Relaxed point defects in Zn2SiO4 (Pnma)

Each is one defect in a periodic cell, named by the atoms that it adds and removes. Nearby atoms may have rearranged, and its site needn't be the most stable one. Unless it was free, the lattice is the bulk crystal's, which may come from another functional.

Zn in place of one O atom (O63Si16Zn33, charge +1, atomic moments summing to 0.6 μB), relaxed in r2SCAN:
112
Lattice="0 -6.6566 -10.1274 0 6.6566 -10.1274 10.2791 -6.6566 0" pbc="T T T"
Si 9.318 -4.999 -18.597
Zn 6.734 -3.361 -18.586
O 1.108 -1.672 -18.459
O 9.086 -5.018 -16.977
Zn 3.53 -3.395 -16.852
Si 0.954 -1.671 -16.838
O 6.887 -2.897 -16.693
O 4.524 -1.746 -16.537
O 9.665 -8.333 -16.375
O 1.703 -0.33 -16.264
O 1.676 -3.009 -16.245
Zn 8.647 -6.689 -16.063
Zn 8.71 -3.332 -16.062
Si 6.068 -1.647 -16.065
O 3.995 -5.05 -15.917
O 6.265 -1.628 -14.45
Si 4.2 -5.013 -14.295
Zn 1.622 -3.338 -14.315
Zn 1.568 0.014 -14.337
O 8.58 -6.334 -14.141
O 8.59 -3.655 -14.14
O 0.594 1.663 -13.985
O 5.775 -5.003 -13.874
O 3.442 0.491 -13.845
O 3.476 -6.328 -13.653
O 3.482 -3.668 -13.707
Zn 6.726 -3.321 -13.554
Zn 6.72 -6.681 -13.538
Si 9.306 -4.996 -13.545
Zn 6.685 0.054 -13.541
O 1.187 -1.663 -13.396
O 9.108 -4.986 -11.924
Zn 3.508 0.065 -11.887
Zn 3.552 -3.308 -11.779
Si 0.969 -1.66 -11.773
Zn 3.535 -6.613 -11.711
O 6.794 -9.679 -11.59
O 6.821 -7.009 -11.604
O 6.796 -2.956 -11.63
O 6.774 -0.268 -11.625
Zn 3.498 3.38 -11.635
O 4.493 -1.604 -11.54
O 4.507 -8.287 -11.409
O 9.675 -8.327 -11.343
O 9.62 -1.626 -11.305
O 1.654 -6.951 -11.169
O 1.677 -0.302 -11.202
O 1.702 -2.979 -11.143
Si 6.048 -1.621 -11.06
O 1.613 3.688 -11.147
Zn 8.686 -9.971 -10.982
Si 6.075 -8.331 -11.003
Zn 8.699 -6.671 -11.038
Zn 8.67 -3.301 -11.036
Zn 8.648 0.033 -11.011
O 4.013 1.657 -10.865
O 4.057 -4.931 -10.789
O 6.279 -8.353 -9.382
O 6.222 -1.65 -9.431
Zn 1.604 -0.013 -9.262
Zn 1.563 -6.658 -9.234
Si 4.16 -5.01 -9.161
Zn 1.618 -3.341 -9.209
Si 4.183 1.636 -9.239
Zn 1.57 3.319 -9.228
O 8.598 -10.314 -9.062
O 8.604 -6.336 -9.099
O 8.591 -3.663 -9.093
O 8.586 0.331 -9.08
O 0.608 -4.993 -8.897
O 0.61 1.648 -8.91
O 5.744 1.65 -8.759
O 3.457 -6.402 -8.694
O 3.442 2.971 -8.659
O 5.742 -5.003 -8.624
Zn 6.754 -3.277 -8.561
O 3.464 0.299 -8.647
Zn 6.786 -6.719 -8.538
Si 9.321 -5 -8.492
O 3.424 -3.737 -8.463
Zn 6.727 -0.005 -8.494
O 1.148 -1.668 -8.316
O 9.077 -4.997 -6.872
Zn 3.581 -6.694 -6.724
Si 0.95 -1.676 -6.697
Zn 3.541 -0.065 -6.724
O 6.859 -0.566 -6.628
O 6.767 -6.877 -6.505
Zn 3.478 -3.525 -6.453
O 6.669 -3.249 -6.5
Zn 5.595 -5.113 -6.363
O 4.47 -1.755 -6.389
O 9.654 -8.314 -6.271
O 1.607 -3.034 -6.068
O 1.685 -0.354 -6.086
Si 6.025 -1.786 -5.95
Zn 8.742 -6.668 -5.911
Zn 8.71 -3.328 -5.938
O 6.271 -1.702 -4.343
Si 4.096 -4.755 -4.24
Zn 1.625 0.01 -4.161
Zn 1.534 -3.299 -4.109
O 8.557 -6.286 -4.011
O 5.74 -4.911 -3.979
O 8.607 -3.636 -4.017
O 0.612 1.667 -3.877
Si 9.333 -4.974 -3.414
O 3.417 -3.521 -3.433
Zn 6.771 -3.313 -3.371
O 1.073 -1.625 -3.247
O 9.135 -4.968 -1.796
Si 0.907 -1.624 -1.623

Zn in place of one O atom (O63Si16Zn33, charge +3, atomic moments summing to 0.5 μB), loosely relaxed in r2SCAN:
112
Lattice="0 -6.6566 -10.1274 0 6.6566 -10.1274 10.2791 -6.6566 0" pbc="T T T"
Si 9.27 -4.992 -18.656
Zn 6.667 -3.308 -18.65
O 1.115 -1.666 -18.485
O 9.295 -4.992 -16.983
Zn 3.535 -3.329 -16.894
Si 0.902 -1.623 -16.872
O 6.769 -3.02 -16.713
O 4.504 -1.67 -16.522
O 9.631 -8.307 -16.42
Zn 0.897 1.664 -16.357
O 1.585 -0.173 -16.315
O 1.729 -2.846 -16.221
Si 6.075 -1.671 -16.088
Zn 8.561 -6.741 -16.045
O 3.981 -4.991 -15.995
Zn 8.561 -3.243 -16.045
O 6.294 -1.683 -14.474
Si 4.198 -4.992 -14.379
Zn 1.59 -3.362 -14.344
O 0.619 1.665 -14.256
O 8.608 -6.326 -14.164
O 8.608 -3.658 -14.165
Zn 1.667 -0.086 -14.215
O 5.761 -4.991 -13.921
O 3.467 -6.326 -13.781
O 3.466 -3.657 -13.781
O 3.475 0.321 -13.696
Si 9.345 -4.992 -13.603
Zn 6.728 -0.004 -13.557
Zn 6.719 -6.643 -13.536
Zn 6.719 -3.34 -13.536
O 1.077 -1.702 -13.431
O 9.292 -4.992 -11.98
Zn 3.562 -6.627 -11.876
Zn 3.561 -3.358 -11.876
Si 0.906 -1.694 -11.809
Zn 3.58 -0.036 -11.755
O 6.774 -9.637 -11.626
O 6.825 -6.953 -11.617
O 6.825 -3.031 -11.617
O 6.774 -0.346 -11.625
O 4.508 -8.267 -11.458
O 4.507 -1.717 -11.457
O 9.639 -8.327 -11.33
O 1.646 -6.923 -11.264
O 1.646 -3.06 -11.263
O 9.639 -1.657 -11.329
O 1.687 -0.39 -11.209
O 1.689 3.72 -11.209
Zn 8.632 -9.971 -11.061
Zn 8.632 -0.014 -11.061
Si 6.082 -8.283 -11.028
Zn 8.693 -6.633 -11.032
Zn 8.693 -3.351 -11.032
Si 6.081 -1.701 -11.027
O 3.964 -4.992 -10.872
O 3.983 1.665 -10.9
O 6.273 -8.296 -9.405
Zn 1.809 -6.901 -9.393
Zn 1.81 -3.082 -9.392
O 6.273 -1.687 -9.405
Si 4.2 -4.991 -9.265
Zn 1.586 0.035 -9.298
Si 4.183 1.665 -9.28
Zn 1.586 3.295 -9.298
O 8.612 -10.296 -9.084
O 8.621 -6.324 -9.1
O 8.619 -3.66 -9.1
O 8.613 0.312 -9.084
O 0.628 1.665 -8.922
O 5.745 -4.992 -8.788
O 5.754 1.665 -8.841
O 3.455 0.322 -8.691
O 3.456 3.008 -8.692
O 3.437 -6.302 -8.627
O 3.439 -3.68 -8.626
Zn 6.772 -6.646 -8.488
Si 9.336 -4.992 -8.487
Zn 6.771 -3.338 -8.488
Zn 6.667 -0.018 -8.523
O 1.115 -1.662 -8.357
O 9.139 -4.992 -6.865
Zn 3.535 0.003 -6.766
Zn 3.643 -6.674 -6.722
Zn 3.644 -3.31 -6.721
Si 0.903 -1.704 -6.744
O 6.8 -6.996 -6.559
O 6.799 -2.988 -6.56
O 6.769 -0.307 -6.586
O 4.503 -1.656 -6.394
O 9.632 -8.333 -6.293
O 1.585 -3.154 -6.187
O 1.728 -0.481 -6.094
Si 6.074 -1.656 -5.961
Zn 8.652 -6.638 -5.932
Zn 8.651 -3.346 -5.934
O 3.855 -4.992 -5.784
O 6.294 -1.643 -4.347
Si 4.184 -4.992 -4.168
Zn 1.591 0.036 -4.216
Zn 1.667 -3.24 -4.088
O 8.596 -6.332 -4.007
O 8.595 -3.653 -4.009
O 0.603 1.665 -3.897
O 5.759 -4.992 -3.802
O 3.475 -3.648 -3.569
Si 9.322 -4.992 -3.421
Zn 6.728 -3.323 -3.43
O 1.077 -1.625 -3.304
O 9.139 -4.992 -1.793
Si 0.906 -1.634 -1.681
Zn 3.581 -3.292 -1.628

Zn in place of one Si atom (O64Si15Zn33, charge -2), loosely relaxed in r2SCAN:
112
Lattice="0 -6.6566 -10.1274 0 6.6566 -10.1274 10.2791 -6.6566 0" pbc="T T T"
Si 9.334 -4.993 -18.601
Zn 6.718 -3.339 -18.565
O 1.025 -1.652 -18.482
O 9.146 -4.993 -16.972
Si 0.912 -1.642 -16.859
Zn 3.521 -3.298 -16.843
O 6.785 -3.038 -16.629
O 9.637 -8.302 -16.354
O 4.506 -1.669 -16.443
O 1.635 -2.991 -16.276
O 1.659 -0.326 -16.253
Zn 8.659 -6.649 -16.041
O 3.992 -4.993 -15.991
Zn 8.66 -3.337 -16.041
Si 6.072 -1.69 -16.027
Si 4.175 -4.993 -14.359
O 6.283 -1.684 -14.406
Zn 1.587 -3.322 -14.339
Zn 1.604 0.004 -14.342
O 8.593 -6.321 -14.11
O 8.594 -3.665 -14.111
O 0.615 1.663 -13.971
O 5.758 -4.992 -13.95
O 3.454 -6.354 -13.817
O 3.454 -3.631 -13.818
O 3.453 0.334 -13.696
Zn 6.712 -6.625 -13.492
Si 9.331 -4.993 -13.514
Zn 6.713 -3.361 -13.493
Zn 6.725 -0.002 -13.517
O 1.106 -1.651 -13.422
O 9.14 -4.993 -11.893
Zn 3.534 -6.649 -11.813
Zn 3.535 -3.336 -11.816
Si 0.92 -1.671 -11.797
Zn 3.521 -0.008 -11.767
O 6.802 -9.677 -11.586
O 6.838 -7.015 -11.591
O 6.838 -2.97 -11.591
O 6.802 -0.308 -11.586
O 4.523 -8.337 -11.468
O 4.523 -1.648 -11.468
O 9.63 -8.32 -11.354
O 9.63 -1.665 -11.355
O 4.179 -4.992 -11.285
O 1.637 -6.972 -11.235
O 1.638 -3.012 -11.235
O 1.65 -0.339 -11.186
O 1.651 3.668 -11.185
Zn 8.674 -9.978 -10.978
Si 6.079 -8.33 -10.991
Si 6.079 -1.656 -10.991
Zn 8.674 -0.007 -10.978
Zn 8.673 -6.652 -10.947
Zn 8.673 -3.333 -10.947
O 3.98 1.664 -10.859
O 6.31 -8.343 -9.375
Zn 4.331 -4.991 -9.379
O 6.31 -1.642 -9.375
Zn 1.673 -6.629 -9.274
Zn 1.671 -3.357 -9.275
Zn 1.585 -0.038 -9.238
Si 4.17 1.664 -9.234
Zn 1.585 3.367 -9.238
O 8.578 -10.32 -9.053
O 8.578 0.335 -9.053
O 8.735 -6.362 -9.028
O 0.595 -4.993 -8.965
O 8.735 -3.623 -9.029
O 0.697 1.664 -8.87
O 6.122 -4.992 -8.773
O 5.739 1.664 -8.792
O 3.457 -6.587 -8.688
O 3.454 -3.4 -8.685
O 3.457 0.32 -8.651
O 3.457 3.009 -8.651
Zn 6.783 -6.674 -8.439
Si 9.4 -4.993 -8.444
Zn 6.784 -3.31 -8.438
O 1.026 -1.676 -8.354
Zn 6.718 0.011 -8.438
Zn 3.55 -6.63 -6.825
O 9.177 -4.992 -6.818
Zn 3.549 -3.354 -6.823
Si 0.911 -1.685 -6.732
Zn 3.52 -0.031 -6.716
O 6.839 -7.041 -6.494
O 6.838 -2.944 -6.494
O 6.785 -0.29 -6.502
O 4.506 -1.659 -6.317
O 9.636 -8.339 -6.228
O 1.658 -3.001 -6.124
O 1.635 -0.337 -6.149
Zn 8.683 -6.662 -5.924
Zn 8.683 -3.323 -5.925
Si 6.071 -1.638 -5.9
O 3.967 -4.993 -5.794
O 6.282 -1.644 -4.278
Si 4.177 -4.993 -4.184
Zn 1.603 -3.333 -4.213
Zn 1.587 -0.007 -4.212
O 8.594 -6.326 -3.987
O 8.593 -3.66 -3.988
O 0.607 1.664 -3.866
O 5.748 -4.992 -3.736
O 3.453 -3.663 -3.569
Si 9.328 -4.993 -3.396
Zn 6.725 -3.326 -3.39
O 1.106 -1.677 -3.295
O 9.133 -4.992 -1.776
Si 0.92 -1.658 -1.669
Zn 3.521 -3.32 -1.64

Zn in place of one Si atom (O64Si15Zn33, charge -1, atomic moments summing to 0.9 μB), loosely relaxed in r2SCAN:
112
Lattice="0 -6.6566 -10.1274 0 6.6566 -10.1274 10.2791 -6.6566 0" pbc="T T T"
Si 9.325 -4.992 -18.598
Zn 6.715 -3.338 -18.566
O 1.076 -1.646 -18.487
O 9.148 -4.993 -16.971
Zn 3.534 -3.305 -16.857
Si 0.929 -1.646 -16.863
O 6.789 -3.033 -16.629
O 4.514 -1.659 -16.482
O 9.65 -8.305 -16.376
O 1.65 -2.995 -16.283
O 1.676 -0.327 -16.259
Zn 8.667 -6.652 -16.043
O 4.011 -4.992 -15.995
Zn 8.667 -3.334 -16.044
Si 6.074 -1.688 -16.028
Si 4.178 -4.993 -14.365
O 6.26 -1.686 -14.404
Zn 1.575 -3.325 -14.35
Zn 1.603 0.005 -14.34
O 8.593 -6.325 -14.112
O 8.592 -3.662 -14.112
O 0.615 1.664 -13.985
O 5.745 -4.993 -13.907
O 3.448 -6.349 -13.82
O 3.448 -3.639 -13.816
O 3.457 0.332 -13.707
Zn 6.72 -6.63 -13.495
Si 9.332 -4.993 -13.523
Zn 6.72 -3.354 -13.496
Zn 6.723 -0.006 -13.515
O 1.111 -1.656 -13.424
Zn 3.508 -6.678 -11.858
O 9.145 -4.992 -11.9
Zn 3.505 -3.314 -11.852
Si 0.919 -1.667 -11.8
Zn 3.529 -0.008 -11.778
O 6.803 -9.655 -11.585
O 6.814 -6.985 -11.575
O 6.813 -3.002 -11.575
O 6.801 -0.332 -11.584
O 4.514 -8.326 -11.455
O 4.512 -1.664 -11.454
O 9.633 -8.321 -11.35
O 9.633 -1.664 -11.349
O 1.643 -6.979 -11.222
O 4.079 -4.998 -11.233
O 1.64 -3.006 -11.222
O 1.654 -0.336 -11.196
O 1.655 3.664 -11.195
Zn 8.669 -9.979 -10.976
Si 6.074 -8.317 -10.986
Zn 8.676 -6.655 -10.973
Zn 8.676 -3.33 -10.973
Si 6.072 -1.671 -10.984
Zn 8.667 -0.006 -10.976
O 3.986 1.663 -10.869
O 6.291 -8.329 -9.365
Zn 4.388 -4.986 -9.396
O 6.289 -1.66 -9.364
Zn 1.64 -6.625 -9.275
Zn 1.638 -3.351 -9.273
Zn 1.59 -0.025 -9.255
Zn 1.592 3.354 -9.255
Si 4.178 1.663 -9.246
O 8.577 -10.317 -9.05
O 8.709 -6.352 -9.045
O 0.593 -4.991 -8.961
O 8.703 -3.636 -9.044
O 8.577 0.331 -9.049
O 0.681 1.665 -8.888
O 5.745 1.663 -8.799
O 3.444 -6.492 -8.675
O 6.082 -4.998 -8.656
O 3.429 -3.495 -8.663
O 3.46 0.32 -8.663
O 3.461 3.009 -8.663
Zn 6.828 -6.697 -8.412
Si 9.392 -4.993 -8.449
Zn 6.821 -3.293 -8.41
O 1.066 -1.675 -8.359
Zn 6.715 0.007 -8.438
Zn 3.556 -6.632 -6.79
O 9.169 -4.993 -6.826
Zn 3.551 -3.343 -6.788
Si 0.924 -1.68 -6.735
Zn 3.531 -0.023 -6.73
O 6.846 -7.034 -6.479
O 6.846 -2.95 -6.478
O 6.791 -0.295 -6.501
O 4.515 -1.664 -6.35
O 9.646 -8.336 -6.246
O 1.647 -0.33 -6.157
O 1.67 -2.997 -6.128
Zn 8.696 -6.661 -5.91
Zn 8.697 -3.323 -5.911
Si 6.075 -1.638 -5.899
O 3.987 -4.99 -5.801
O 6.262 -1.642 -4.276
Si 4.186 -4.992 -4.184
Zn 1.601 -3.333 -4.212
Zn 1.575 -0.004 -4.223
O 8.595 -6.328 -3.979
O 8.596 -3.657 -3.981
O 0.605 1.664 -3.863
O 5.752 -4.992 -3.725
O 3.457 -3.66 -3.58
Si 9.326 -4.993 -3.388
Zn 6.725 -3.323 -3.389
O 1.111 -1.672 -3.296
O 9.134 -4.993 -1.767
Zn 3.529 -3.323 -1.651
Si 0.92 -1.662 -1.671

Si in place of one O atom (O63Si17Zn32, charge +2), loosely relaxed in r2SCAN:
112
Lattice="0 -6.6566 -10.1274 0 6.6566 -10.1274 10.2791 -6.6566 0" pbc="T T T"
Si 9.363 -5.065 -18.632
Zn 6.697 -3.315 -18.607
O 1.131 -1.645 -18.46
O 9.439 -5.145 -16.898
Zn 3.526 -3.283 -16.87
Si 0.844 -1.643 -16.869
O 6.824 -3.013 -16.667
O 9.566 -8.391 -16.451
O 4.547 -1.644 -16.493
O 1.396 -0.15 -16.254
Si 0.862 1.535 -16.254
O 1.737 -2.782 -16.157
Zn 8.656 -3.206 -16.084
Si 6.123 -1.66 -16.058
Zn 8.484 -6.847 -16.032
O 4.014 -4.92 -15.94
O 0.489 1.488 -14.503
O 6.319 -1.653 -14.444
Si 4.194 -4.947 -14.318
Zn 1.597 -3.314 -14.279
O 8.489 -6.387 -14.162
O 8.579 -3.702 -14.221
Zn 1.686 -0.133 -14.142
O 5.752 -4.972 -13.856
O 3.473 -6.298 -13.743
Si 9.284 -5.055 -13.684
O 3.457 -3.626 -13.702
O 3.454 0.365 -13.66
Zn 6.621 -6.678 -13.507
Zn 6.731 -3.327 -13.531
Zn 6.739 0.025 -13.513
O 1.064 -1.697 -13.316
O 9.328 -5.024 -12.06
Zn 3.563 -6.644 -11.816
Zn 3.545 -3.335 -11.767
Si 0.934 -1.699 -11.681
Zn 3.578 -0.017 -11.699
O 6.813 -9.653 -11.559
O 6.83 -6.975 -11.589
O 6.867 -3.019 -11.615
O 6.817 -0.337 -11.591
O 4.532 -8.307 -11.476
O 4.546 -1.689 -11.48
O 9.67 -1.66 -11.379
O 9.659 -8.346 -11.209
O 1.693 -6.975 -11.227
O 1.669 3.673 -11.207
Zn 8.711 -6.634 -11.05
Zn 8.75 -3.368 -11.072
O 1.68 -3.038 -11.133
O 1.695 -0.367 -11.12
Si 6.088 -8.305 -10.99
Si 6.111 -1.696 -11.021
Zn 8.675 -0.033 -10.995
Zn 8.651 -9.989 -10.923
O 4.022 -4.995 -10.86
O 3.987 1.697 -10.878
O 6.273 -8.301 -9.366
O 6.278 -1.698 -9.398
Zn 1.665 -6.705 -9.326
Si 4.192 1.699 -9.257
Zn 1.598 3.33 -9.286
Si 4.227 -5.002 -9.245
Zn 1.617 -3.358 -9.224
Zn 1.626 -0.024 -9.175
O 8.659 -6.332 -9.113
O 8.64 -3.673 -9.133
O 0.639 -5.059 -8.953
O 8.574 0.286 -9.014
O 8.621 -10.352 -8.931
O 0.663 1.661 -8.904
O 5.781 -5.013 -8.776
O 5.764 1.688 -8.825
O 3.489 -6.35 -8.659
O 3.501 0.349 -8.653
O 3.463 3.034 -8.657
O 3.469 -3.696 -8.618
Zn 6.819 -6.645 -8.482
Si 9.365 -4.993 -8.499
Zn 6.782 -3.348 -8.491
Zn 6.646 -0.017 -8.51
O 1.324 -1.732 -8.172
O 9.124 -4.99 -6.881
Zn 3.811 -6.606 -6.793
Zn 3.37 -3.298 -6.728
Zn 3.557 0.069 -6.715
O 6.746 -3.006 -6.555
Si 1.079 -1.553 -6.559
O 6.687 -0.335 -6.567
O 6.864 -6.999 -6.545
O 4.42 -1.666 -6.374
O 9.752 -8.315 -6.231
O 1.634 -0.075 -6.133
Si 5.99 -1.694 -5.951
Zn 8.729 -6.637 -5.912
Zn 8.574 -3.398 -5.911
O 3.964 -4.98 -5.795
Zn 2.061 -2.698 -4.64
O 6.217 -1.679 -4.332
Si 4.175 -4.965 -4.167
Zn 1.582 0.143 -4.161
O 8.605 -6.298 -3.988
O 8.557 -3.634 -3.976
O 0.584 1.745 -3.808
O 5.731 -4.977 -3.717
O 3.433 -3.611 -3.624
Si 9.298 -4.955 -3.365
Zn 6.708 -3.313 -3.361
O 1.175 -1.591 -3.315
O 9.105 -4.983 -1.74
Zn 3.523 -3.299 -1.673
Si 0.957 -1.652 -1.699

Si in place of one O atom (O63Si17Zn32, charge +4), loosely relaxed in r2SCAN:
112
Lattice="0 -6.6566 -10.1274 0 6.6566 -10.1274 10.2791 -6.6566 0" pbc="T T T"
Zn 6.627 -3.388 -18.529
O 1.377 -1.644 -18.396
O 9.423 -4.994 -17.227
Zn 3.529 -3.315 -16.849
Si 1.014 -1.662 -16.804
O 6.849 -3.039 -16.636
O 4.546 -1.67 -16.623
O 9.697 -8.34 -16.482
Zn 8.796 -6.621 -16.233
Zn 8.796 -3.366 -16.235
O 1.693 -3.03 -16.196
Si 6.091 -1.693 -16.083
O 1.694 -0.354 -16.117
O 4.109 -4.992 -16.038
O 6.207 -1.686 -14.45
Si 4.311 -4.992 -14.433
O 8.7 -6.331 -14.261
O 8.7 -3.656 -14.263
Zn 1.674 -3.345 -14.29
Zn 1.54 -0.055 -14.215
O 5.84 -4.992 -13.861
O 3.588 -6.326 -13.799
O 3.586 -3.659 -13.801
O 0.682 1.663 -13.785
Zn 6.872 -6.669 -13.652
Zn 6.874 -3.316 -13.651
Si 9.348 -4.993 -13.582
Zn 6.669 0.004 -13.622
O 3.421 0.313 -13.641
O 1.19 -1.773 -13.243
Zn 4.206 -6.522 -12.019
O 8.93 -4.992 -11.991
Zn 4.198 -3.457 -12.019
Zn 3.36 -0.042 -11.773
Zn 3.362 3.37 -11.771
O 6.568 -6.994 -11.662
O 6.571 -2.991 -11.662
Si 0.803 -1.977 -11.681
O 6.596 -9.668 -11.649
O 6.595 -0.317 -11.649
O 9.521 -8.316 -11.359
O 9.521 -1.668 -11.361
O 1.148 -6.423 -11.222
O 1.151 -3.561 -11.221
O 4.324 -8.27 -11.13
O 4.324 -1.713 -11.131
Zn 8.394 -9.847 -10.99
Zn 8.515 -6.638 -11.036
Zn 8.516 -3.346 -11.035
Zn 8.393 -0.138 -10.991
Si 5.975 -8.345 -10.939
O 4.038 -4.99 -10.876
Si 5.976 -1.641 -10.941
O 3.714 1.663 -10.885
Si 0.445 -4.991 -10.772
O 1.796 -0.961 -10.841
O 1.795 4.287 -10.843
Zn 3.019 -7.999 -9.419
Zn 3.035 -1.968 -9.404
O 6.271 -1.638 -9.35
O 6.273 -8.348 -9.349
Si 4.039 1.661 -9.285
Si 4.249 -4.991 -9.241
O 8.459 -10.313 -9.134
O 8.515 -6.348 -9.112
O 8.515 -3.638 -9.112
Zn 1.314 0.02 -9.123
O 8.46 0.323 -9.134
O 0.449 1.664 -9.071
Zn 1.322 3.304 -9.122
O 5.611 1.662 -8.869
O 5.824 -4.993 -8.843
Si 9.307 -11.651 -8.733
O 3.342 0.28 -8.698
O 3.341 3.039 -8.695
O 3.583 -6.351 -8.63
O 3.593 -3.627 -8.629
Si 9.181 -4.993 -8.507
Zn 6.696 -6.675 -8.39
Zn 6.695 -3.31 -8.391
Zn 6.629 0.058 -8.401
O 1.377 -1.686 -8.266
O 9.094 -4.993 -6.881
Si 1.013 -1.667 -6.674
Zn 3.528 -0.013 -6.719
Zn 3.511 -6.634 -6.647
Zn 3.51 -3.35 -6.646
O 6.844 -7.005 -6.49
O 6.843 -2.98 -6.491
O 4.546 -1.657 -6.493
O 6.849 -0.29 -6.507
O 9.696 -8.303 -6.354
O 1.691 -0.298 -6.068
O 1.695 -2.974 -5.987
Si 6.091 -1.636 -5.955
Zn 8.712 -6.68 -5.918
Zn 8.711 -3.306 -5.919
O 3.956 -4.992 -5.729
O 6.208 -1.643 -4.322
Zn 1.677 0.017 -4.161
Si 4.138 -4.992 -4.109
Zn 1.54 -3.275 -4.086
O 8.603 -6.329 -3.932
O 8.602 -3.658 -3.933
O 0.658 1.664 -3.798
O 5.713 -4.993 -3.699
O 3.421 -3.642 -3.512
Zn 6.669 -3.333 -3.494
Si 9.365 -4.993 -3.431
O 1.189 -1.555 -3.117
O 9.296 -4.994 -1.684
Si 0.804 -1.351 -1.555

Si in place of one O atom (O63Si17Zn32, charge +6), loosely relaxed in r2SCAN:
112
Lattice="0 -6.6566 -10.1274 0 6.6566 -10.1274 10.2791 -6.6566 0" pbc="T T T"
Zn 6.539 -3.321 -18.468
O 1.369 -1.649 -18.462
Si 8.929 -4.994 -18.416
O 9.226 -4.995 -16.876
Zn 3.498 -3.339 -16.885
Si 0.98 -1.647 -16.88
O 6.814 -3.037 -16.588
O 4.498 -1.696 -16.609
O 9.671 -8.32 -16.514
O 1.632 -3.052 -16.286
O 1.687 -0.367 -16.17
Zn 8.704 -6.739 -15.973
O 4.047 -4.991 -16.008
Zn 8.705 -3.247 -15.975
Si 6.034 -1.691 -16.047
Si 4.253 -4.991 -14.403
Zn 1.756 -3.134 -14.415
O 6.155 -1.697 -14.414
Zn 1.548 0.007 -14.285
O 8.641 -6.341 -14.078
O 8.64 -3.646 -14.079
O 3.507 -6.316 -13.763
O 5.765 -4.993 -13.814
O 3.503 -3.667 -13.768
O 0.646 1.663 -13.838
O 3.429 0.312 -13.69
Zn 6.786 -6.662 -13.557
Zn 6.617 -0.024 -13.578
Si 9.341 -4.993 -13.471
Zn 6.784 -3.324 -13.548
O 1.126 -1.699 -13.32
Zn 4.07 -6.56 -11.967
Si 0.741 -4.994 -11.955
Zn 4.008 -3.412 -11.958
O 9.087 -4.994 -11.854
Zn 3.435 -0.026 -11.821
Si 0.855 -1.93 -11.743
O 6.692 -9.687 -11.599
O 6.685 -7.009 -11.599
O 6.695 -2.975 -11.594
O 6.688 -0.299 -11.596
O 1.283 -6.415 -11.432
O 1.29 -3.571 -11.441
O 9.604 -8.364 -11.279
O 9.604 -1.624 -11.278
O 4.399 -8.289 -11.166
O 4.396 -1.696 -11.164
Zn 8.575 -6.653 -10.977
Zn 8.58 -3.335 -10.975
Zn 8.475 -9.865 -10.897
Si 6.045 -8.347 -10.928
O 4 -4.99 -10.896
Si 6.043 -1.643 -10.928
O 1.872 -0.956 -10.909
Zn 8.475 -0.119 -10.903
O 3.814 1.663 -10.92
O 1.874 4.29 -10.9
Zn 3.109 -8.068 -9.389
Zn 3.15 -1.885 -9.356
O 6.28 -8.351 -9.323
Si 4.242 -4.99 -9.261
O 6.269 -1.636 -9.32
Si 4.092 1.663 -9.318
Zn 1.311 0.013 -9.217
Zn 1.319 3.307 -9.199
O 0.478 1.661 -9.054
O 8.559 -10.306 -9.016
O 8.54 -6.36 -9.048
O 8.542 -3.628 -9.045
O 8.556 0.319 -9.018
O 5.822 -4.994 -8.887
O 5.662 1.664 -8.846
O 3.602 -6.367 -8.657
O 3.605 -3.613 -8.654
O 3.39 0.272 -8.741
O 3.384 3.047 -8.738
Si 9.214 -4.995 -8.475
Zn 6.686 -6.651 -8.39
Zn 6.687 -3.338 -8.391
O 1.383 -1.677 -8.333
Zn 6.539 -0.008 -8.342
O 9.124 -4.995 -6.845
Si 0.983 -1.678 -6.754
Zn 3.497 0.014 -6.753
Zn 3.505 -6.63 -6.683
Zn 3.503 -3.357 -6.68
O 6.779 -7.009 -6.48
O 6.778 -2.979 -6.481
O 4.497 -1.632 -6.487
O 6.813 -0.294 -6.462
O 9.673 -8.322 -6.389
O 1.632 -0.274 -6.153
Zn 8.662 -6.709 -6.014
Zn 8.662 -3.279 -6.017
O 1.688 -2.956 -6.038
Si 6.032 -1.64 -5.922
O 3.975 -4.993 -5.77
O 6.153 -1.633 -4.289
Zn 1.763 -0.199 -4.282
Si 4.155 -4.994 -4.152
Zn 1.548 -3.337 -4.154
O 8.568 -6.358 -4.005
O 8.569 -3.63 -4.008
O 5.72 -4.993 -3.692
O 3.428 -3.644 -3.56
Si 9.204 -4.994 -3.516
Zn 6.619 -3.306 -3.454
O 0.648 1.662 -3.524
O 1.131 -1.631 -3.187
O 9.312 -4.99 -1.742
Zn 3.437 -3.302 -1.691
Si 0.855 -1.398 -1.611
